Relaxed structures from a DFT study of an adlayer of CHC on Si-terminated ZrSi2(021) (axes c < a < b)

They can include metastable forms and reference structures, such as a clean host or a free molecule. Learned potentials proposed many of the starting structures, and made any amorphous part.

A slab (C2HSi36Zr18), relaxed in rev-vdW-DF2 with the first 30 atoms held:
57
Lattice="9.9472 0 0 -3.7619 9.2084 0 0 0 27.5" pbc="T T F"
Si 2.498 0.55 6
Si 4.559 3.619 6
Si 6.621 6.689 6
Si 7.399 1.712 6.352
Si -0.487 4.781 6.352
Si 1.575 7.851 6.352
Zr 9.669 0.187 7.045
Zr 1.783 3.256 7.045
Zr 3.845 6.326 7.045
Zr 4.782 1.242 7.301
Zr 6.844 4.311 7.301
Zr -1.041 7.381 7.301
Si -0.833 2.787 7.993
Si 1.229 5.856 7.993
Si 3.291 8.926 7.993
Si 2.007 0.879 8.345
Si 4.068 3.949 8.345
Si 6.13 7.018 8.345
Si 5.917 2.707 9.291
Si -1.969 5.777 9.291
Si 0.093 8.846 9.291
Si 8.756 0.8 9.642
Si 0.871 3.869 9.642
Si 2.932 6.939 9.642
Zr 3.141 2.345 10.335
Zr 5.202 5.414 10.335
Zr -2.683 8.484 10.335
Zr 6.14 0.33 10.591
Zr 8.202 3.4 10.591
Zr 0.316 6.469 10.591
Si 0.51 1.878 11.256
Si 2.577 4.941 11.293
Si 4.634 8.023 11.274
Si 3.323 0.002 11.663
Si 5.423 3.041 11.654
Si -2.498 6.133 11.656
Si -0.689 4.905 12.585
Si 1.389 7.99 12.588
Si 7.222 1.839 12.657
Si 2.255 2.939 12.982
Si 4.318 6.04 12.977
Si -3.566 9.075 12.975
Zr -1.278 7.538 13.642
Zr 4.546 1.419 13.652
Zr 6.59 4.441 13.69
Zr -0.345 2.506 13.818
Zr 1.61 5.62 13.846
Zr 3.73 8.62 13.865
Si 1.804 0.979 14.492
Si 5.958 7.165 14.51
Si 3.708 4.187 14.588
Si -0.877 5.015 14.923
Si 1.192 8.133 14.934
Si 7.254 1.816 15.128
C 5.045 3.159 15.17
C 6.233 3.163 15.884
H 6.493 3.822 16.724

A slab (C2HSi36Zr18), relaxed in rev-vdW-DF2 with the first 30 atoms held:
57
Lattice="9.9472 0 0 -3.7619 9.2084 0 0 0 27.5" pbc="T T F"
Si 2.498 0.55 6
Si 4.559 3.619 6
Si 6.621 6.689 6
Si 7.399 1.712 6.352
Si -0.487 4.781 6.352
Si 1.575 7.851 6.352
Zr 9.669 0.187 7.045
Zr 1.783 3.256 7.045
Zr 3.845 6.326 7.045
Zr 4.782 1.242 7.301
Zr 6.844 4.311 7.301
Zr -1.041 7.381 7.301
Si -0.833 2.787 7.993
Si 1.229 5.856 7.993
Si 3.291 8.926 7.993
Si 2.007 0.879 8.345
Si 4.068 3.949 8.345
Si 6.13 7.018 8.345
Si 5.917 2.707 9.291
Si -1.969 5.777 9.291
Si 0.093 8.846 9.291
Si 8.756 0.8 9.642
Si 0.871 3.869 9.642
Si 2.932 6.939 9.642
Zr 3.141 2.345 10.335
Zr 5.202 5.414 10.335
Zr -2.683 8.484 10.335
Zr 6.14 0.33 10.591
Zr 8.202 3.4 10.591
Zr 0.316 6.469 10.591
Si 0.507 1.878 11.277
Si 2.575 4.952 11.294
Si 4.639 8.028 11.277
Si 5.426 3.037 11.64
Si -2.468 6.126 11.653
Si -0.418 9.176 11.653
Si 7.237 1.821 12.589
Si -0.635 4.897 12.594
Si 1.412 7.944 12.594
Si 2.238 2.896 12.982
Si 4.351 6.041 12.982
Si -3.55 9.066 13.007
Zr 4.569 1.353 13.613
Zr 6.66 4.467 13.613
Zr -1.254 7.524 13.646
Zr -0.394 2.484 13.863
Zr 1.7 5.539 13.938
Zr 3.737 8.634 13.862
Si 4.029 3.975 14.395
Si 1.817 0.991 14.556
Si 5.955 7.152 14.557
Si 7.022 1.965 14.925
Si -0.864 5.026 14.932
Si 1.206 8.107 14.932
C 3.042 4.639 15.747
C 2.112 5.272 16.317
H 1.625 5.615 17.218

A slab (C2HSi36Zr18), relaxed in rev-vdW-DF2 with the first 30 atoms held:
57
Lattice="9.9472 0 0 -3.7619 9.2084 0 0 0 27.5" pbc="T T F"
Si 2.498 0.55 6
Si 4.559 3.619 6
Si 6.621 6.689 6
Si 7.399 1.712 6.352
Si -0.487 4.781 6.352
Si 1.575 7.851 6.352
Zr 9.669 0.187 7.045
Zr 1.783 3.256 7.045
Zr 3.845 6.326 7.045
Zr 4.782 1.242 7.301
Zr 6.844 4.311 7.301
Zr -1.041 7.381 7.301
Si -0.833 2.787 7.993
Si 1.229 5.856 7.993
Si 3.291 8.926 7.993
Si 2.007 0.879 8.345
Si 4.068 3.949 8.345
Si 6.13 7.018 8.345
Si 5.917 2.707 9.291
Si -1.969 5.777 9.291
Si 0.093 8.846 9.291
Si 8.756 0.8 9.642
Si 0.871 3.869 9.642
Si 2.932 6.939 9.642
Zr 3.141 2.345 10.335
Zr 5.202 5.414 10.335
Zr -2.683 8.484 10.335
Zr 6.14 0.33 10.591
Zr 8.202 3.4 10.591
Zr 0.316 6.469 10.591
Si 2.577 4.939 11.218
Si 0.523 1.892 11.294
Si 4.65 8.038 11.265
Si 3.338 0 11.707
Si 5.413 3.034 11.669
Si 7.43 6.145 11.671
Si 7.221 1.803 12.624
Si -0.718 4.894 12.576
Si 1.392 7.996 12.616
Si 4.332 6.028 12.866
Si -3.556 9.094 13
Si 2.257 2.95 13.07
Zr 6.621 4.469 13.64
Zr 4.556 1.404 13.734
Zr 1.635 5.584 13.702
Zr -1.285 7.53 13.679
Zr -0.407 2.496 13.878
Zr 3.723 8.53 13.869
Si 5.992 7.146 14.466
Si 1.795 1.013 14.556
Si 3.942 4.326 14.595
Si -0.844 5.048 14.913
Si 7.027 1.916 14.964
Si 1.207 8.037 15.135
C 2.71 6.91 15.298
C 2.965 5.585 15.705
H 2.498 5.164 16.608

A slab (C2HSi36Zr18), relaxed in rev-vdW-DF2 with the first 30 atoms held:
57
Lattice="9.9472 0 0 -3.7619 9.2084 0 0 0 27.5" pbc="T T F"
Si 2.498 0.55 6
Si 4.559 3.619 6
Si 6.621 6.689 6
Si 7.399 1.712 6.352
Si -0.487 4.781 6.352
Si 1.575 7.851 6.352
Zr 9.669 0.187 7.045
Zr 1.783 3.256 7.045
Zr 3.845 6.326 7.045
Zr 4.782 1.242 7.301
Zr 6.844 4.311 7.301
Zr -1.041 7.381 7.301
Si -0.833 2.787 7.993
Si 1.229 5.856 7.993
Si 3.291 8.926 7.993
Si 2.007 0.879 8.345
Si 4.068 3.949 8.345
Si 6.13 7.018 8.345
Si 5.917 2.707 9.291
Si -1.969 5.777 9.291
Si 0.093 8.846 9.291
Si 8.756 0.8 9.642
Si 0.871 3.869 9.642
Si 2.932 6.939 9.642
Zr 3.141 2.345 10.335
Zr 5.202 5.414 10.335
Zr -2.683 8.484 10.335
Zr 6.14 0.33 10.591
Zr 8.202 3.4 10.591
Zr 0.316 6.469 10.591
Si 0.518 1.881 11.3
Si 2.575 4.956 11.261
Si 4.631 8.021 11.267
Si 5.386 3.054 11.662
Si -2.504 6.143 11.663
Si -0.398 9.18 11.665
Si 7.191 1.829 12.591
Si -0.676 4.928 12.581
Si 1.439 7.936 12.601
Si 2.254 2.973 12.955
Si 4.324 6.021 12.989
Si -3.576 9.045 13.009
Zr 6.612 4.483 13.647
Zr 4.507 1.368 13.685
Zr -1.24 7.555 13.66
Zr -0.472 2.55 13.829
Zr 1.661 5.53 13.84
Zr 3.762 8.649 13.847
Si 1.714 1.134 14.449
Si 3.899 4.096 14.493
Si 5.937 7.114 14.527
Si 6.998 1.956 14.938
Si -0.855 5.049 14.927
Si 1.346 7.95 15.106
C -0.098 8.969 15.312
C 2.989 0.865 15.773
H 3.144 1.389 16.726

A slab (C4H2Si36Zr18), relaxed in rev-vdW-DF2 with the first 30 atoms held:
60
Lattice="9.9472 0 0 -3.7619 9.2084 0 0 0 27.5" pbc="T T F"
Si 2.498 0.55 6
Si 4.559 3.619 6
Si 6.621 6.689 6
Si 7.399 1.712 6.352
Si -0.487 4.781 6.352
Si 1.575 7.851 6.352
Zr 9.669 0.187 7.045
Zr 1.783 3.256 7.045
Zr 3.845 6.326 7.045
Zr 4.782 1.242 7.301
Zr 6.844 4.311 7.301
Zr -1.041 7.381 7.301
Si -0.833 2.787 7.993
Si 1.229 5.856 7.993
Si 3.291 8.926 7.993
Si 2.007 0.879 8.345
Si 4.068 3.949 8.345
Si 6.13 7.018 8.345
Si 5.917 2.707 9.291
Si -1.969 5.777 9.291
Si 0.093 8.846 9.291
Si 8.756 0.8 9.642
Si 0.871 3.869 9.642
Si 2.932 6.939 9.642
Zr 3.141 2.345 10.335
Zr 5.202 5.414 10.335
Zr -2.683 8.484 10.335
Zr 6.14 0.33 10.591
Zr 8.202 3.4 10.591
Zr 0.316 6.469 10.591
Si 0.548 1.908 11.305
Si 2.574 4.943 11.257
Si 4.647 8.047 11.254
Si 3.32 -0.001 11.693
Si 5.441 3.028 11.655
Si 7.429 6.128 11.666
Si 7.239 1.816 12.627
Si -0.71 4.905 12.588
Si 1.382 7.994 12.585
Si 4.3 6.052 12.852
Si 2.241 2.962 13.01
Si -3.561 9.096 13.001
Zr 4.606 1.425 13.739
Zr 6.594 4.417 13.741
Zr -1.323 7.527 13.654
Zr 1.628 5.642 13.763
Zr 3.702 8.535 13.837
Zr -0.345 2.528 13.851
Si 1.814 1.022 14.522
Si 5.957 7.139 14.493
Si 3.907 4.867 14.899
Si -0.85 5.057 14.931
Si 7.241 1.789 15.016
C 4.82 3.353 14.95
Si 1.06 8.172 15.054
C 2.569 7.174 15.374
C 5.791 2.723 15.714
C 2.897 5.967 15.986
H 5.789 2.775 16.816
H 2.379 5.563 16.868

A slab (C4H2Si36Zr18), relaxed in rev-vdW-DF2 with the first 30 atoms held:
60
Lattice="9.9472 0 0 -3.7619 9.2084 0 0 0 27.5" pbc="T T F"
Si 2.498 0.55 6
Si 4.559 3.619 6
Si 6.621 6.689 6
Si 7.399 1.712 6.352
Si -0.487 4.781 6.352
Si 1.575 7.851 6.352
Zr 9.669 0.187 7.045
Zr 1.783 3.256 7.045
Zr 3.845 6.326 7.045
Zr 4.782 1.242 7.301
Zr 6.844 4.311 7.301
Zr -1.041 7.381 7.301
Si -0.833 2.787 7.993
Si 1.229 5.856 7.993
Si 3.291 8.926 7.993
Si 2.007 0.879 8.345
Si 4.068 3.949 8.345
Si 6.13 7.018 8.345
Si 5.917 2.707 9.291
Si -1.969 5.777 9.291
Si 0.093 8.846 9.291
Si 8.756 0.8 9.642
Si 0.871 3.869 9.642
Si 2.932 6.939 9.642
Zr 3.141 2.345 10.335
Zr 5.202 5.414 10.335
Zr -2.683 8.484 10.335
Zr 6.14 0.33 10.591
Zr 8.202 3.4 10.591
Zr 0.316 6.469 10.591
Si 0.507 1.883 11.248
Si 2.575 4.943 11.273
Si 4.637 8.015 11.285
Si 5.414 3.052 11.644
Si -2.464 6.113 11.644
Si 3.314 0.008 11.651
Si 7.211 1.857 12.644
Si -0.681 4.91 12.639
Si 1.357 8.005 12.581
Si 2.255 2.947 12.961
Si 4.314 6.052 12.963
Si -3.568 9.115 12.953
Zr 4.527 1.435 13.645
Zr 6.581 4.46 13.681
Zr -1.313 7.515 13.69
Zr -0.345 2.492 13.811
Zr 1.651 5.636 13.789
Zr 3.672 8.669 13.84
Si 1.818 0.999 14.48
Si 3.7 4.189 14.58
Si 5.787 7.294 14.609
Si 1.174 8.139 14.927
Si 7.247 1.852 15.123
Si -0.65 4.862 15.106
C 5.033 3.151 15.158
C 7.104 6.234 15.173
C 6.211 3.173 15.887
C -1.658 6.201 15.889
H 6.457 3.855 16.712
H -1.377 6.862 16.722

A slab (C4H2Si36Zr18), relaxed in rev-vdW-DF2 with the first 30 atoms held:
60
Lattice="9.9472 0 0 -3.7619 9.2084 0 0 0 27.5" pbc="T T F"
Si 2.498 0.55 6
Si 4.559 3.619 6
Si 6.621 6.689 6
Si 7.399 1.712 6.352
Si -0.487 4.781 6.352
Si 1.575 7.851 6.352
Zr 9.669 0.187 7.045
Zr 1.783 3.256 7.045
Zr 3.845 6.326 7.045
Zr 4.782 1.242 7.301
Zr 6.844 4.311 7.301
Zr -1.041 7.381 7.301
Si -0.833 2.787 7.993
Si 1.229 5.856 7.993
Si 3.291 8.926 7.993
Si 2.007 0.879 8.345
Si 4.068 3.949 8.345
Si 6.13 7.018 8.345
Si 5.917 2.707 9.291
Si -1.969 5.777 9.291
Si 0.093 8.846 9.291
Si 8.756 0.8 9.642
Si 0.871 3.869 9.642
Si 2.932 6.939 9.642
Zr 3.141 2.345 10.335
Zr 5.202 5.414 10.335
Zr -2.683 8.484 10.335
Zr 6.14 0.33 10.591
Zr 8.202 3.4 10.591
Zr 0.316 6.469 10.591
Si 0.506 1.887 11.267
Si 2.582 4.951 11.269
Si 4.64 8.015 11.27
Si 3.316 0 11.644
Si 5.409 3.05 11.648
Si -2.478 6.117 11.648
Si 7.2 1.848 12.645
Si -0.688 4.914 12.646
Si 1.35 8.002 12.579
Si 2.226 2.926 12.961
Si 4.315 6.01 12.966
Si -3.567 9.112 12.961
Zr 6.578 4.49 13.648
Zr 4.553 1.437 13.689
Zr -1.308 7.521 13.689
Zr 1.647 5.615 13.791
Zr 3.672 8.631 13.791
Zr -0.387 2.487 13.851
Si 1.819 1.005 14.505
Si 3.704 4.17 14.573
Si 5.787 7.272 14.573
Si 1.181 8.116 14.918
Si 7.243 1.836 15.117
Si -0.658 4.88 15.117
C 5.162 3.343 15.172
C 7.105 6.235 15.173
C 5.615 2.253 15.892
C -1.662 6.228 15.893
H 5.099 1.743 16.719
H -1.387 6.897 16.72

A slab (C4H2Si36Zr18), relaxed in rev-vdW-DF2 with the first 30 atoms held:
60
Lattice="9.9472 0 0 -3.7619 9.2084 0 0 0 27.5" pbc="T T F"
Si 2.498 0.55 6
Si 4.559 3.619 6
Si 6.621 6.689 6
Si 7.399 1.712 6.352
Si -0.487 4.781 6.352
Si 1.575 7.851 6.352
Zr 9.669 0.187 7.045
Zr 1.783 3.256 7.045
Zr 3.845 6.326 7.045
Zr 4.782 1.242 7.301
Zr 6.844 4.311 7.301
Zr -1.041 7.381 7.301
Si -0.833 2.787 7.993
Si 1.229 5.856 7.993
Si 3.291 8.926 7.993
Si 2.007 0.879 8.345
Si 4.068 3.949 8.345
Si 6.13 7.018 8.345
Si 5.917 2.707 9.291
Si -1.969 5.777 9.291
Si 0.093 8.846 9.291
Si 8.756 0.8 9.642
Si 0.871 3.869 9.642
Si 2.932 6.939 9.642
Zr 3.141 2.345 10.335
Zr 5.202 5.414 10.335
Zr -2.683 8.484 10.335
Zr 6.14 0.33 10.591
Zr 8.202 3.4 10.591
Zr 0.316 6.469 10.591
Si 0.515 1.883 11.214
Si 2.57 4.938 11.312
Si 4.621 8.019 11.266
Si -0.402 9.183 11.645
Si 5.42 3.033 11.669
Si 7.431 6.142 11.655
Si -0.704 4.933 12.567
Si 1.418 7.997 12.611
Si 7.207 1.844 12.666
Si -3.564 9.038 12.865
Si 2.232 2.953 13.03
Si 4.298 6.047 12.986
Zr -1.275 7.519 13.613
Zr 4.512 1.433 13.704
Zr -0.407 2.492 13.732
Zr 6.563 4.473 13.698
Zr 1.597 5.629 13.864
Zr 3.835 8.683 13.887
Si 1.692 0.862 14.519
Si 5.976 7.114 14.471
Si 3.709 4.216 14.633
Si -0.896 5.013 14.894
Si 1.214 8.143 14.951
C 5.045 3.132 15.167
Si 7.247 1.809 15.264
C 8.864 1.038 15.392
C 0.271 1.271 15.71
C 6.227 3.188 15.916
H 0.53 1.856 16.606
H 6.449 3.883 16.736

A slab (C6H3Si36Zr18), relaxed in rev-vdW-DF2 with the first 30 atoms held:
63
Lattice="9.9472 0 0 -3.7619 9.2084 0 0 0 27.5" pbc="T T F"
Si 2.498 0.55 6
Si 4.559 3.619 6
Si 6.621 6.689 6
Si 7.399 1.712 6.352
Si -0.487 4.781 6.352
Si 1.575 7.851 6.352
Zr 9.669 0.187 7.045
Zr 1.783 3.256 7.045
Zr 3.845 6.326 7.045
Zr 4.782 1.242 7.301
Zr 6.844 4.311 7.301
Zr -1.041 7.381 7.301
Si -0.833 2.787 7.993
Si 1.229 5.856 7.993
Si 3.291 8.926 7.993
Si 2.007 0.879 8.345
Si 4.068 3.949 8.345
Si 6.13 7.018 8.345
Si 5.917 2.707 9.291
Si -1.969 5.777 9.291
Si 0.093 8.846 9.291
Si 8.756 0.8 9.642
Si 0.871 3.869 9.642
Si 2.932 6.939 9.642
Zr 3.141 2.345 10.335
Zr 5.202 5.414 10.335
Zr -2.683 8.484 10.335
Zr 6.14 0.33 10.591
Zr 8.202 3.4 10.591
Zr 0.316 6.469 10.591
Si 0.542 1.915 11.278
Si 2.573 4.943 11.264
Si 4.656 8.028 11.283
Si -2.471 6.115 11.63
Si 5.425 3.042 11.663
Si -0.45 9.205 11.667
Si 7.248 1.806 12.59
Si -0.706 4.888 12.626
Si 1.355 7.991 12.581
Si 4.305 5.976 12.911
Si 2.234 2.975 13.001
Si -3.565 9.089 12.98
Zr -1.328 7.534 13.649
Zr 4.559 1.413 13.678
Zr 6.652 4.478 13.714
Zr -0.384 2.469 13.813
Zr 1.609 5.62 13.779
Zr 3.636 8.559 13.836
Si 1.832 1.052 14.491
Si 5.81 7.265 14.556
Si 3.831 4.59 14.929
Si 7.142 1.884 15.04
Si -0.665 4.899 15.103
Si 1.086 8.152 15.071
C 5.664 2.935 15.216
C 7.232 6.415 15.199
C 2.604 7.131 15.356
C 4.372 3.013 15.722
C 7.693 5.342 15.937
C 2.92 5.888 15.91
H 3.949 2.428 16.551
H 7.186 4.869 16.789
H 2.431 5.52 16.827

A slab (C6H3Si36Zr18), relaxed in rev-vdW-DF2 with the first 30 atoms held:
63
Lattice="9.9472 0 0 -3.7619 9.2084 0 0 0 27.5" pbc="T T F"
Si 2.498 0.55 6
Si 4.559 3.619 6
Si 6.621 6.689 6
Si 7.399 1.712 6.352
Si -0.487 4.781 6.352
Si 1.575 7.851 6.352
Zr 9.669 0.187 7.045
Zr 1.783 3.256 7.045
Zr 3.845 6.326 7.045
Zr 4.782 1.242 7.301
Zr 6.844 4.311 7.301
Zr -1.041 7.381 7.301
Si -0.833 2.787 7.993
Si 1.229 5.856 7.993
Si 3.291 8.926 7.993
Si 2.007 0.879 8.345
Si 4.068 3.949 8.345
Si 6.13 7.018 8.345
Si 5.917 2.707 9.291
Si -1.969 5.777 9.291
Si 0.093 8.846 9.291
Si 8.756 0.8 9.642
Si 0.871 3.869 9.642
Si 2.932 6.939 9.642
Zr 3.141 2.345 10.335
Zr 5.202 5.414 10.335
Zr -2.683 8.484 10.335
Zr 6.14 0.33 10.591
Zr 8.202 3.4 10.591
Zr 0.316 6.469 10.591
Si 0.512 1.879 11.26
Si 2.574 4.948 11.26
Si 4.636 8.018 11.26
Si 5.405 3.059 11.634
Si -2.479 6.13 11.635
Si -0.418 9.199 11.635
Si 7.182 1.87 12.63
Si -0.704 4.94 12.629
Si 1.358 8.01 12.63
Si 2.249 2.996 12.943
Si 4.311 6.065 12.942
Si -3.574 9.134 12.943
Zr 4.496 1.406 13.678
Zr 6.558 4.476 13.676
Zr -1.327 7.545 13.678
Zr -0.413 2.549 13.773
Zr 1.648 5.619 13.772
Zr 3.71 8.688 13.773
Si 1.639 1.16 14.612
Si 3.699 4.23 14.612
Si 5.763 7.298 14.611
Si 7.227 1.835 15.107
Si -0.656 4.905 15.106
Si 1.405 7.974 15.107
C 2.963 0.104 15.16
C 5.024 3.174 15.157
C 7.086 6.241 15.158
C 4.142 0.085 15.886
C 6.204 3.157 15.883
C -1.681 6.223 15.885
H 4.409 0.766 16.706
H 6.474 3.842 16.698
H -1.414 6.905 16.703

A slab (C6H3Si36Zr18), relaxed in rev-vdW-DF2 with the first 30 atoms held:
63
Lattice="9.9472 0 0 -3.7619 9.2084 0 0 0 27.5" pbc="T T F"
Si 2.498 0.55 6
Si 4.559 3.619 6
Si 6.621 6.689 6
Si 7.399 1.712 6.352
Si -0.487 4.781 6.352
Si 1.575 7.851 6.352
Zr 9.669 0.187 7.045
Zr 1.783 3.256 7.045
Zr 3.845 6.326 7.045
Zr 4.782 1.242 7.301
Zr 6.844 4.311 7.301
Zr -1.041 7.381 7.301
Si -0.833 2.787 7.993
Si 1.229 5.856 7.993
Si 3.291 8.926 7.993
Si 2.007 0.879 8.345
Si 4.068 3.949 8.345
Si 6.13 7.018 8.345
Si 5.917 2.707 9.291
Si -1.969 5.777 9.291
Si 0.093 8.846 9.291
Si 8.756 0.8 9.642
Si 0.871 3.869 9.642
Si 2.932 6.939 9.642
Zr 3.141 2.345 10.335
Zr 5.202 5.414 10.335
Zr -2.683 8.484 10.335
Zr 6.14 0.33 10.591
Zr 8.202 3.4 10.591
Zr 0.316 6.469 10.591
Si 2.576 4.944 11.235
Si 0.544 1.912 11.285
Si 4.657 8.04 11.27
Si 5.431 3.039 11.643
Si 3.311 0.005 11.684
Si -2.484 6.106 11.652
Si 7.221 1.835 12.621
Si -0.708 4.897 12.63
Si 1.367 8.008 12.566
Si 4.311 6.051 12.881
Si 2.237 2.968 12.991
Si -3.54 9.123 12.975
Zr 4.596 1.438 13.727
Zr 6.576 4.437 13.735
Zr 1.638 5.655 13.71
Zr -1.348 7.496 13.699
Zr -0.351 2.5 13.832
Zr 3.661 8.567 13.822
Si 1.839 1.048 14.513
Si 5.822 7.287 14.604
Si 3.788 4.767 14.867
Si 7.243 1.825 15.013
C 4.819 3.34 14.95
Si 1.056 8.166 15.032
Si -0.611 4.869 15.11
C 7.117 6.221 15.207
C 2.592 7.186 15.345
C 5.83 2.794 15.726
C -1.634 6.183 15.913
C 2.883 5.96 15.956
H 5.848 2.905 16.824
H 2.341 5.583 16.837
H -1.365 6.828 16.762

A slab (C6H3Si36Zr18), relaxed in rev-vdW-DF2 with the first 30 atoms held:
63
Lattice="9.9472 0 0 -3.7619 9.2084 0 0 0 27.5" pbc="T T F"
Si 2.498 0.55 6
Si 4.559 3.619 6
Si 6.621 6.689 6
Si 7.399 1.712 6.352
Si -0.487 4.781 6.352
Si 1.575 7.851 6.352
Zr 9.669 0.187 7.045
Zr 1.783 3.256 7.045
Zr 3.845 6.326 7.045
Zr 4.782 1.242 7.301
Zr 6.844 4.311 7.301
Zr -1.041 7.381 7.301
Si -0.833 2.787 7.993
Si 1.229 5.856 7.993
Si 3.291 8.926 7.993
Si 2.007 0.879 8.345
Si 4.068 3.949 8.345
Si 6.13 7.018 8.345
Si 5.917 2.707 9.291
Si -1.969 5.777 9.291
Si 0.093 8.846 9.291
Si 8.756 0.8 9.642
Si 0.871 3.869 9.642
Si 2.932 6.939 9.642
Zr 3.141 2.345 10.335
Zr 5.202 5.414 10.335
Zr -2.683 8.484 10.335
Zr 6.14 0.33 10.591
Zr 8.202 3.4 10.591
Zr 0.316 6.469 10.591
Si 0.543 1.913 11.269
Si 2.57 4.948 11.256
Si 4.657 8.043 11.274
Si 5.438 3.029 11.635
Si 3.304 0.009 11.679
Si -2.49 6.105 11.652
Si 7.22 1.83 12.612
Si -0.724 4.884 12.63
Si 1.356 8.002 12.57
Si 4.278 6.032 12.872
Si 2.233 2.965 12.991
Si -3.547 9.099 12.981
Zr -1.338 7.533 13.648
Zr 4.597 1.436 13.723
Zr -0.346 2.478 13.794
Zr 6.609 4.436 13.806
Zr 1.594 5.644 13.759
Zr 3.643 8.562 13.826
Si 1.84 1.051 14.499
Si 5.831 7.276 14.563
Si 3.778 4.772 14.87
Si 7.252 1.815 15.003
C 4.814 3.35 14.953
Si 1.052 8.167 15.045
Si -0.639 4.905 15.112
C 7.244 6.418 15.216
C 2.599 7.2 15.358
C 5.783 2.715 15.709
C 7.709 5.331 15.937
C 2.892 5.976 15.967
H 5.773 2.744 16.812
H 7.209 4.854 16.792
H 2.352 5.6 16.848

A slab (C10H5Si36Zr18), relaxed in rev-vdW-DF2 with the first 30 atoms held:
69
Lattice="9.9472 0 0 -3.7619 9.2084 0 0 0 27.5" pbc="T T F"
Si 2.498 0.55 6
Si 4.559 3.619 6
Si 6.621 6.689 6
Si 7.399 1.712 6.352
Si -0.487 4.781 6.352
Si 1.575 7.851 6.352
Zr 9.669 0.187 7.045
Zr 1.783 3.256 7.045
Zr 3.845 6.326 7.045
Zr 4.782 1.242 7.301
Zr 6.844 4.311 7.301
Zr -1.041 7.381 7.301
Si -0.833 2.787 7.993
Si 1.229 5.856 7.993
Si 3.291 8.926 7.993
Si 2.007 0.879 8.345
Si 4.068 3.949 8.345
Si 6.13 7.018 8.345
Si 5.917 2.707 9.291
Si -1.969 5.777 9.291
Si 0.093 8.846 9.291
Si 8.756 0.8 9.642
Si 0.871 3.869 9.642
Si 2.932 6.939 9.642
Zr 3.141 2.345 10.335
Zr 5.202 5.414 10.335
Zr -2.683 8.484 10.335
Zr 6.14 0.33 10.591
Zr 8.202 3.4 10.591
Zr 0.316 6.469 10.591
Si 4.622 7.987 11.242
Si 0.504 1.85 11.285
Si 2.568 4.921 11.29
Si 5.41 3.043 11.645
Si -2.48 6.123 11.67
Si -0.408 9.181 11.669
Si -0.689 4.907 12.6
Si 7.18 1.869 12.651
Si 1.396 8.018 12.653
Si 4.28 6.006 12.836
Si 2.208 2.955 12.881
Si -3.584 9.04 12.897
Zr 4.518 1.403 13.689
Zr 6.568 4.433 13.67
Zr -1.266 7.555 13.706
Zr -0.424 2.495 13.811
Zr 1.657 5.605 13.813
Zr 3.774 8.645 13.76
Si 5.684 6.868 14.599
Si 1.209 0.603 14.923
Si 3.222 3.743 14.892
Si -0.991 5.081 15.042
C 2.917 0.183 15.126
Si 6.969 1.933 15.116
C 4.912 3.297 15.125
Si 1.343 8.044 15.146
C 8.473 0.994 15.345
C 0.511 4.039 15.345
C 2.885 7.127 15.329
C 4.22 7.294 15.745
C 4.059 0.139 15.921
C 6.049 3.285 15.933
C -0.227 1.118 15.956
C 1.749 4.185 15.95
H 4.453 7.873 16.648
H -0.056 1.743 16.844
H 1.92 4.828 16.827
H 4.212 0.674 16.869
H 6.211 3.861 16.853

A slab (C10H5Si36Zr18), relaxed in rev-vdW-DF2 with the first 30 atoms held:
69
Lattice="9.9472 0 0 -3.7619 9.2084 0 0 0 27.5" pbc="T T F"
Si 2.498 0.55 6
Si 4.559 3.619 6
Si 6.621 6.689 6
Si 7.399 1.712 6.352
Si -0.487 4.781 6.352
Si 1.575 7.851 6.352
Zr 9.669 0.187 7.045
Zr 1.783 3.256 7.045
Zr 3.845 6.326 7.045
Zr 4.782 1.242 7.301
Zr 6.844 4.311 7.301
Zr -1.041 7.381 7.301
Si -0.833 2.787 7.993
Si 1.229 5.856 7.993
Si 3.291 8.926 7.993
Si 2.007 0.879 8.345
Si 4.068 3.949 8.345
Si 6.13 7.018 8.345
Si 5.917 2.707 9.291
Si -1.969 5.777 9.291
Si 0.093 8.846 9.291
Si 8.756 0.8 9.642
Si 0.871 3.869 9.642
Si 2.932 6.939 9.642
Zr 3.141 2.345 10.335
Zr 5.202 5.414 10.335
Zr -2.683 8.484 10.335
Zr 6.14 0.33 10.591
Zr 8.202 3.4 10.591
Zr 0.316 6.469 10.591
Si 4.645 8.038 11.24
Si 0.545 1.918 11.308
Si 2.602 4.974 11.278
Si 5.411 3.041 11.646
Si -2.473 6.119 11.649
Si -0.414 9.19 11.632
Si -0.709 4.915 12.64
Si 7.178 1.823 12.651
Si 1.352 8.023 12.658
Si 4.336 6.067 12.868
Si -3.557 9.083 12.881
Si 2.235 3.035 12.985
Zr 4.477 1.402 13.668
Zr 6.605 4.43 13.669
Zr -1.311 7.56 13.695
Zr -0.465 2.449 13.838
Zr 1.669 5.648 13.783
Zr 3.725 8.591 13.787
Si 1.676 1.178 14.543
Si 3.908 4.66 14.789
Si 5.949 7.68 14.839
Si 7.012 1.856 15.139
C 4.951 3.235 15.101
Si -0.641 4.885 15.079
C 7.009 6.261 15.087
C 2.961 0.118 15.181
Si 1.21 8.046 15.182
C 8.571 0.958 15.37
C 2.738 7.128 15.397
C -1.764 6.146 15.833
C 6.091 3.206 15.921
C 3.081 5.875 15.91
C 5.127 8.932 15.931
C 4.121 0.225 15.959
H -1.518 6.742 16.726
H 4.33 0.952 16.752
H 6.322 3.878 16.759
H 2.606 5.477 16.821
H 4.615 8.554 16.829
